Relaxed structures: amorphous Ti67Ta28Pb5 oxide

A learned potential made each cell by melting and quenching, and DFT then relaxed it at 0 K.

A cell of the glass, with its volume free (O70PbTa10Ti22), relaxed in r2SCAN+rVV10:
103
Lattice="10.9044 0 0 0 10.9044 0 0 0 10.9044" pbc="T T T"
Ta 9.175 5.566 0.014
O 1.572 3.317 0.064
O 4.002 5.02 0.164
O 7.272 5.014 0.368
O 0.128 8.948 0.378
Ti 9.087 1.91 0.461
Ti 6.582 10.424 0.515
Ta 9.15 8.726 0.741
O 3.474 1.504 0.935
O 9.318 0.027 0.977
Ta 1.559 1.572 1.02
O 5.818 7.037 1.109
O 7.882 2.679 1.419
O 8.529 7.009 1.468
O 10.615 2.248 1.634
O 9.889 4.915 1.709
O 1.679 5.33 1.733
O 7.352 9.214 1.666
O 6.068 0.638 1.903
O 1.11 0.127 2.14
O 5.323 3.304 2.053
O 3.052 7.729 2.114
Ti 6.917 4.002 2.31
Ta 4.533 1.498 2.5
Ti 0.203 3.958 2.594
Ti 6.837 7.544 2.554
O 9.724 9.105 2.649
Ti 10.259 0.004 2.731
O 1.894 2.828 2.783
Ti 2.155 6.448 3.041
O 3.719 10.799 3.094
Ti 3.77 8.974 3.212
O 6.407 5.705 3.324
O 5.478 8.497 3.308
O 0.66 7.442 3.381
O 9.051 1.118 3.608
O 7.4 3.35 3.894
O 3.6 5.27 3.95
O 10.052 3.497 4.08
O 1.114 4.953 4.099
O 8.082 7.734 4.1
O 4.092 2.34 4.229
Ti 10.234 8.188 4.309
O 10.78 10.242 4.449
Ta 2.657 3.572 4.485
Ti 5.345 5.42 4.83
O 3.176 8.279 4.776
Ta 8.607 2.293 4.981
O 9.93 6.39 5.133
O 6.928 1.355 5.504
Ti 10.534 4.816 5.483
O 1.318 3.011 5.71
O 5.329 6.971 5.695
O 6.264 9.334 5.688
Ti 7.639 8.053 5.823
O 0.639 8.451 5.846
O 6.242 4.454 6.043
O 4.04 10.568 5.989
O 9.115 9.049 6.081
O 9.638 1.093 6.191
Ti 4.382 8.503 6.203
O 3.468 4.139 6.278
Ti 10.512 10.395 6.271
O 9.097 3.872 6.396
Ta 5.971 0.158 6.556
O 0.932 5.436 6.798
O 1.246 0.282 6.978
O 7.612 6.679 7.018
Ti 1.352 7.324 6.984
O 3.107 7.868 7.44
Ti 3.109 0.447 7.472
Ta 2.038 3.809 7.489
Ti 7.242 4.964 7.504
O 4.921 1.248 7.746
O 7.405 10.772 7.75
O 5.101 9.331 7.857
O 0.21 2.99 8.114
O 2.488 2.073 8.231
O 7.554 2.976 8.201
O 10.217 10.414 8.315
O 0.452 7.894 8.367
Ti 0.451 1.133 8.588
Ti 9.282 3.393 8.589
O 2.477 4.942 8.898
O 6.008 4.958 8.855
O 8.835 5.179 8.871
O 2.896 10.349 8.904
Ti 8.547 10.795 9.079
O 9.538 1.53 9.364
Ta 4.025 8.814 9.388
Pb 5.708 2.524 9.515
O 5.177 7.298 9.459
Ti 0.68 7.663 10.135
O 9.462 7.363 10.198
O 2.534 7.817 10.164
O 7.979 9.423 10.184
O 1.013 0.82 10.284
O 7.334 0.931 10.353
O 9.52 3.607 10.495
O 0.413 5.833 10.487
Ta 5.558 5.861 10.573
O 5.01 9.796 10.724
Ti 2.111 4.946 10.76

A cell of the glass, with its volume free (O66Pb2Ta8Ti22), relaxed in r2SCAN+rVV10:
98
Lattice="10.6311 0 0 0 10.6311 0 0 0 10.6311" pbc="T T T"
O 9.348 0.679 0.244
Ti 2.415 5.51 0.195
Ta 2.563 9.259 0.227
O 2.869 0.536 0.708
O 9.211 3.713 0.728
O 0.936 6.424 0.683
O 7.764 6.01 0.763
O 5.587 7.733 0.792
O 4.226 2.682 0.912
O 0.816 9.199 0.945
Ta 9.543 9.52 0.879
O 1.826 3.969 0.984
O 7.603 9.183 1.109
Ti 5.836 9.69 1.091
Ti 2.208 2.256 1.3
O 3.788 5.701 1.413
O 9.393 7.616 1.627
O 0.476 1.806 1.887
Ti 7.372 7.365 1.926
O 3.331 8.827 1.959
O 5.19 0.565 2.071
O 6.638 3.083 2.203
Ti 8.369 3.551 2.401
Ta 4.316 7.184 2.433
Ta 0.276 6.73 2.476
Ti 4.964 2.31 2.632
O 6.02 6.197 2.786
O 9.576 10.159 2.759
O 5.733 8.797 2.892
O 2.987 2.188 3.049
O 2.13 7.017 3.029
O 0.051 5.073 3.135
O 8.15 5.008 3.425
Ti 10.55 1.042 3.512
O 8.958 2.183 3.533
O 7.993 7.839 3.668
O 1.393 10.444 3.838
O 0.076 8.116 3.958
Ti 2.102 8.681 4.014
O 4.856 3.921 4.14
Ti 6.471 5.013 4.151
O 4.177 7.144 4.344
O 4.848 1.281 4.438
Pb 2.035 4.314 4.419
O 3.608 9.887 4.367
Ti 5.575 9.904 4.392
O 7.336 10.534 4.362
Ti 9.024 8.978 4.502
O 1.045 2.047 4.67
Ta 2.772 0.998 4.84
O 6.994 3.188 4.881
Ti 7.906 1.552 5.134
O 9.616 0.262 5.209
O 6.252 5.992 5.722
O 2.068 8.251 5.71
Ta 5.243 2.807 5.847
O 5.651 8.783 5.763
O 3.324 2.618 5.95
Ti 4.736 7.184 6.166
O 8.669 8.451 6.277
O 6.375 1.342 6.399
O 8.985 2.269 6.478
O 3.335 5.913 6.503
O 2.542 0.252 6.628
O 0.848 4.564 6.565
O 8.535 4.762 6.796
Ti 10.007 0.614 7.019
O 5.7 3.902 7.286
O 0.264 9.72 7.31
Ti 1.906 8.889 7.411
O 0.704 1.956 7.455
Ta 9.984 3.75 7.463
Ti 6.928 5.339 7.6
Ti 1.967 5.681 7.622
O 3.906 8.434 7.663
O 8.507 0.001 7.914
O 5.525 6.591 8.088
O 1.31 7.309 8.071
Ta 8.326 8.645 8.165
Ti 2.19 1.189 8.36
O 8.17 6.672 8.58
Pb 7.144 1.789 8.665
O 3.901 1.638 8.845
O 6.581 8.884 8.765
O 9.424 2.461 8.948
O 10.232 4.871 8.976
O 2.641 4.933 9.104
Ti 4.902 8.011 9.106
O 2.102 10.06 9.07
O 7.323 4.391 9.208
O 9.435 8.799 9.693
O 1.299 1.983 9.972
Ti 8.613 5.35 9.953
O 3.196 7.593 10.118
O 4.515 9.731 10.276
Ti 4.546 1.146 10.503
O 6.302 0.679 10.56
Ti 10.196 2.245 10.584

A cell of the glass, with its volume free (O69Pb2Ta10Ti21), relaxed in r2SCAN+rVV10:
102
Lattice="10.8389 0 0 0 10.8389 0 0 0 10.8389" pbc="T T T"
Ti 3.505 6.384 0.095
Ti 1.917 9.051 0.098
O 6.552 2.684 0.244
O 10.699 6.199 0.309
O 0.51 1.029 0.441
Ta 7.881 4.096 0.513
O 0.583 3.553 0.664
O 6.354 10.734 0.712
O 3.671 8.248 0.795
Ti 9.569 0.615 0.876
O 3.846 2.288 1.145
Ta 1.934 2.305 1.166
O 9.537 9.665 1.235
Ti 5.52 1.559 1.259
Ta 5.246 9.214 1.317
O 4.267 5.414 1.413
O 6.477 7.686 1.442
O 9.254 4.513 1.72
Ti 0.262 4.964 1.728
O 1.235 8.971 1.732
O 1.95 6.313 1.863
O 6.668 4.481 2.021
O 4.485 10.716 2.323
O 8.828 1.394 2.388
O 2.065 3.837 2.542
O 1.557 1.266 2.754
O 6.27 2.083 2.862
Ti 9.443 9.03 2.89
O 8.517 7.301 2.967
Ta 3.383 5.171 3.058
Ti 1.595 7.739 3.087
O 5.154 8.604 3.255
O 7.896 9.897 3.332
Ta 6.607 7.23 3.434
O 10.834 5.157 3.561
Ta 6.243 4.012 3.741
O 5.227 5.907 3.697
O 10.776 7.648 3.663
O 10.539 10.213 3.806
Ta 7.701 0.9 3.942
O 4.344 3.707 3.952
Ta 1.394 0.044 4.149
O 2.363 9.214 4.106
O 7.489 5.533 4.254
Ti 9.387 6.115 4.272
O 2.653 6.487 4.254
Ti 4.543 10.205 4.285
O 6.048 0.237 4.655
O 3.247 0.673 4.827
O 7.436 2.878 4.851
O 6.874 8.048 5.127
Pb 0.644 3.579 5.221
O 8.83 0.636 5.419
O 9.373 4.633 5.557
O 0.912 0.857 5.798
O 9.4 7.113 5.826
O 4.474 9.261 5.884
O 0.821 5.608 6.358
Pb 2.438 7.406 6.422
Ti 2.941 1.243 6.62
Ti 8.033 3.579 6.607
O 4.72 6.824 6.567
Ti 5.903 8.375 6.609
Ti 9.935 0.528 6.905
O 4.705 1.671 6.851
O 9.765 2.538 6.852
O 6.291 4.393 6.928
Ti 10.028 5.89 6.996
O 10.779 9.612 7.061
O 2.29 2.88 7.153
O 7.461 2.218 7.731
O 6.526 9.664 7.71
O 3.169 5.415 7.782
Ta 5.138 5.567 7.933
O 2.524 0.143 7.965
O 8.918 4.609 7.988
O 6.629 6.962 8.105
O 8.818 10.487 8.128
Ti 5.704 2.27 8.185
O 10.508 7.112 8.474
O 0.01 1.354 8.582
Ti 10.039 9.025 8.565
Ti 10.067 3.115 8.698
Ti 2.666 3.844 8.697
O 0.592 4.37 8.742
O 4.605 3.718 8.835
O 5.701 0.834 9.27
Ti 1.539 0.63 9.441
Ta 7.07 10.34 9.439
O 8.273 8.525 9.634
Ti 0.784 6.088 9.694
O 0.496 9.66 9.726
O 4.927 6.329 9.771
O 2.27 2.31 9.917
Ti 6.91 7.332 9.912
O 2.077 7.448 9.883
O 5.814 8.895 10.139
O 9.106 3.114 10.222
O 8.459 0.541 10.342
O 2.417 5.042 10.26
O 7.545 5.638 10.385
O 2.743 10.601 10.672

A cell of the glass, with its volume free (O66Pb2Ta8Ti22), relaxed in r2SCAN+rVV10:
98
Lattice="10.6903 0 0 0 10.6903 0 0 0 10.6903" pbc="T T T"
Ta 5.25 1.526 0.152
O 2.979 7.058 0.274
O 9.075 0.17 0.379
O 8.006 8.145 0.729
O 4.008 10.66 0.7
Ti 0.228 3.595 0.904
Ti 2.298 0.793 1.008
O 6.66 4.53 1.162
Ti 7.741 3.109 1.314
O 1.538 4.819 1.309
O 3.635 2.226 1.406
O 0.596 1.908 1.475
Pb 4.891 8.73 1.536
O 1.094 10.113 1.64
Ti 10.043 0.407 1.875
O 6.075 1.759 1.871
Ta 2.646 6.197 1.938
O 9.528 4.145 2.093
O 4.373 5.62 2.189
O 8.761 1.688 2.518
O 9.725 6.713 2.595
Ta 8.282 7.997 2.659
O 2.72 8.11 2.669
O 9.48 9.51 2.717
O 6.874 9.319 2.851
O 2.516 0.783 3.1
Ti 4.365 1.633 3.073
O 7.305 6.325 3.119
Ti 5.78 4.904 3.247
O 7.447 3.762 3.377
Ti 8.958 5.257 3.378
O 4.763 10.549 3.426
Ta 1.802 9.517 3.541
O 4.866 3.385 3.75
O 1.783 5.923 3.672
O 0.304 0.245 4.126
Ti 7.95 2.028 4.172
O 0.946 3.203 4.245
O 0.5 8.298 4.285
Ti 6.263 10.053 4.422
O 8.173 0.18 4.586
O 6.141 1.403 4.597
O 5.217 8.418 4.604
Ti 1.583 1.645 4.701
O 5.274 5.713 4.8
O 8.412 8.215 4.791
O 10.017 5.387 4.925
Ti 9.627 9.722 4.854
O 3.417 1.944 5.038
O 2.611 9.716 5.219
O 9.133 2.748 5.263
Ta 1.086 6.522 5.278
O 2.897 7.068 5.738
Ta 5.066 2.527 5.81
Ti 10.619 3.592 5.841
Ti 4.847 7.232 5.762
O 6.716 3.61 5.916
O 0.794 1.926 6.356
O 6.556 9.698 6.364
O 1.163 5.038 6.564
O 9.421 9.632 6.601
O 6.606 6.79 6.727
O 0.75 7.916 6.706
O 4.53 4.096 6.848
Ti 8.044 8.345 6.807
Ti 2.442 8.854 6.983
O 5.079 1.247 7.145
Ti 6.356 4.956 7.112
O 4.227 8.183 7.509
O 1.853 10.454 7.623
O 9.975 3.747 7.717
O 9.107 7.231 7.733
O 7.649 1.423 7.842
Ti 6.429 0.111 7.91
O 2.353 2.931 8.043
Ti 1.228 1.329 8.323
O 7.488 4.264 8.35
Ti 3.767 3.929 8.543
Ti 0.905 4.582 8.529
Ti 0.113 7.613 8.512
O 7.645 9.311 8.592
O 5.105 5.583 8.674
O 2.083 7.997 8.718
O 10.114 1.395 8.764
Ta 8.675 2.663 8.859
O 2.674 5.371 8.922
Ta 3.817 7.086 9.176
O 0.141 6.008 9.319
O 5.764 0.146 9.612
O 10.264 8.831 9.728
O 4.634 2.935 9.756
O 0.833 3.426 9.882
O 1.951 0.988 9.97
Pb 7.075 6.067 10.109
O 5.311 7.754 10.056
Ti 8.633 9.362 10.144
O 7.153 2.213 10.369
O 9.142 3.418 10.614

A cell of the glass, with its volume free (O70PbTa10Ti22), relaxed in r2SCAN+rVV10:
103
Lattice="10.7391 0 0 0 10.7391 0 0 0 10.7391" pbc="T T T"
O 9.17 1.514 0.099
O 0.912 0.287 0.304
O 0.615 6.535 0.266
O 3.492 0.128 0.531
Ti 0.696 4.386 0.561
Ta 6.684 8.238 0.829
O 7.094 3.887 0.863
O 1.6 2.732 1.032
O 3.195 6.605 0.95
O 4.887 8.764 1.109
O 4.841 2.462 1.388
O 5.864 6.465 1.435
O 9.743 3.809 1.473
O 9.633 9.96 1.65
Ti 1.411 7.071 1.901
O 8.386 5.869 1.97
O 2.256 8.789 2.175
Ta 3.668 10.073 2.211
Ti 6.787 5.062 2.343
O 0.905 5.126 2.383
Ti 4.313 7.068 2.497
O 7.46 8.513 2.476
O 10.436 7.36 2.719
Pb 0.666 1.53 2.932
O 5.436 0.25 3.009
Ti 9.688 5.119 3.002
O 2.989 0.879 3.087
O 3.531 3.661 3.091
Ti 4.672 2.152 3.24
Ta 9.499 8.993 3.195
O 2.735 6.484 3.325
O 6.396 3.14 3.352
O 4.638 8.618 3.539
O 5.348 5.876 3.646
Ti 2.393 4.658 3.921
O 9.37 3.308 3.963
Ti 6.258 9.631 4.016
O 0.198 9.864 4.036
O 7.736 5.206 4.125
O 8.138 9.973 4.273
O 1.21 3.319 4.47
Ti 7.648 3.291 4.714
O 10.42 5.529 4.774
O 4.53 2.159 5.144
O 7.098 7.858 5.105
Ta 6.284 6.2 5.34
O 9.77 7.971 5.358
O 3.378 4.793 5.516
Ti 10.503 3.779 5.617
O 1.699 6.916 5.725
O 6.142 10.068 5.74
O 6.123 4.166 5.819
Ti 0.251 9.487 5.939
O 7.702 1.975 6.028
O 1.539 0.005 6.225
O 4.786 6.857 6.186
O 8.746 4.166 6.314
Ti 7.804 9.391 6.258
O 9.461 10.391 6.324
Ti 0.004 6.692 6.352
O 10.563 2.102 6.54
Ta 4.315 3.384 6.536
Ti 3.085 6.618 6.851
O 0.685 4.711 6.992
O 2.614 2.656 7.139
O 7.057 5.854 7.196
O 3.186 8.56 7.235
Ti 8.956 1.307 7.277
O 0.451 8.354 7.413
Ti 7.337 3.852 7.53
Ta 1.257 1.184 7.695
O 7.794 8.237 7.692
O 7.635 0.04 7.865
O 3.638 4.897 7.91
O 5.627 3.094 7.99
O 9.913 6.446 8.229
Ti 1.886 4.204 8.356
O 8.552 2.602 8.502
O 2.005 6.424 8.488
O 10.402 0.52 8.581
Ta 8.104 6.63 8.615
O 2.467 0.221 8.801
Ta 3.504 9.201 8.897
O 5.081 10.309 8.918
O 1.262 2.542 9.153
O 7.717 4.699 9.205
Ti 6.661 0.183 9.369
O 4.47 7.567 9.37
Ti 0.543 7.687 9.36
O 3.765 2.359 9.736
O 10.236 4.221 9.902
O 1.994 8.615 9.918
O 10.01 8.834 9.887
Ti 3.57 6.052 9.953
O 6.732 1.886 10.07
O 2.21 4.645 10.159
O 4.954 4.94 10.251
O 7.635 7.158 10.333
Ta 5.292 3.092 10.456
Ta 8.666 3.289 10.518
Ti 2.31 1.494 10.57
Ti 10.041 10.594 10.563
O 7.294 9.824 10.664

A cell of the glass, with its volume free (O66Pb2Ta8Ti22), relaxed in r2SCAN+rVV10:
98
Lattice="10.5899 0 0 0 10.5899 0 0 0 10.5899" pbc="T T T"
O 7.72 1.052 0.046
O 3.903 4.574 0.283
Ti 5.8 4.974 0.419
O 8.474 9.148 0.448
O 1.241 4.508 0.461
O 9.229 3.475 0.631
Ta 9.552 7.567 0.561
Ti 0.24 2.557 0.844
O 6.28 3.11 1.061
O 2.064 2.141 1.244
O 2.688 7.01 1.19
O 0.408 8.907 1.233
Ti 3.154 0.52 1.271
Ti 2.702 5.193 1.392
O 7.15 5.764 1.41
O 3.49 9.279 1.427
Ti 8.297 0.092 1.459
O 10.019 0.947 1.759
O 6.544 0.094 2.131
O 4.819 5.942 2.255
O 9.334 6.965 2.336
O 5.918 8.169 2.278
Ti 4.062 7.82 2.432
O 4.11 1.688 2.6
Ti 0.369 10.086 2.695
Ta 6.003 2.251 2.82
O 1.914 0.392 2.936
O 0.379 3.037 2.884
O 2.794 4.278 3.034
Ti 6.688 6.437 3.002
O 9.062 9.587 3.032
O 7.991 2.292 3.102
Ti 2.265 2.45 3.135
O 5.404 3.748 3.699
Ti 6.101 9.584 3.708
Ti 9.601 2.395 3.918
O 3.043 6.935 3.889
O 0.744 8.547 3.871
O 4.336 9.102 3.934
Ti 4.13 5.176 4.146
O 7.669 5.225 4.102
Ta 9.526 7.94 4.088
O 7.416 7.931 4.203
O 6.149 0.884 4.301
O 10.169 0.791 4.562
O 5.491 6.45 4.658
O 1.998 2.298 4.898
O 9.968 6.303 5.007
Ta 2.627 8.202 5.355
O 9.485 3.42 5.51
Ti 8.659 5.214 5.563
O 3.746 4.7 5.745
O 6.319 9.475 5.713
O 4.198 0.51 5.776
O 9.464 8.926 5.773
O 1.779 9.898 5.865
Ta 6.194 7.612 6.078
Ti 6.063 0.891 6.228
Ta 2.537 1.075 6.245
O 6.074 2.757 6.261
O 1.612 7.128 6.31
Ta 9.673 0.119 6.401
O 8.004 0.834 6.452
O 4.156 7.842 6.537
O 7.84 6.764 6.568
Ti 4.926 3.9 7.018
O 0.422 1.465 7.117
O 3.502 2.599 7.108
O 5.681 5.635 7.302
Ti 9.745 3.272 7.515
O 8.575 4.757 7.472
Pb 10.475 7.43 7.813
O 6.227 7.928 8.037
O 5.505 0.62 8.056
O 2.656 0.524 8.172
O 0.504 4.27 8.211
O 9.895 10.05 8.184
O 3.077 5.697 8.519
Ti 7.272 6.035 8.509
Ti 4.353 7.003 8.458
O 8.642 2.491 8.627
O 5.19 3.306 8.812
Ti 0.91 0.238 8.917
Ta 4.122 1.766 8.919
O 1.345 8.925 8.872
Ti 1.958 4.436 9.284
O 2.566 2.806 9.439
O 3.729 8.288 9.516
O 8.493 6.896 9.637
O 7.167 4.539 9.664
O 5.609 6.366 9.791
Pb 6.032 9.587 9.831
O 0.19 1.617 9.915
Ti 7.869 2.871 10.276
O 0.544 7.052 10.253
Ti 2.023 8.515 10.532
O 4.472 0.908 10.588
O 1.923 10.473 10.579
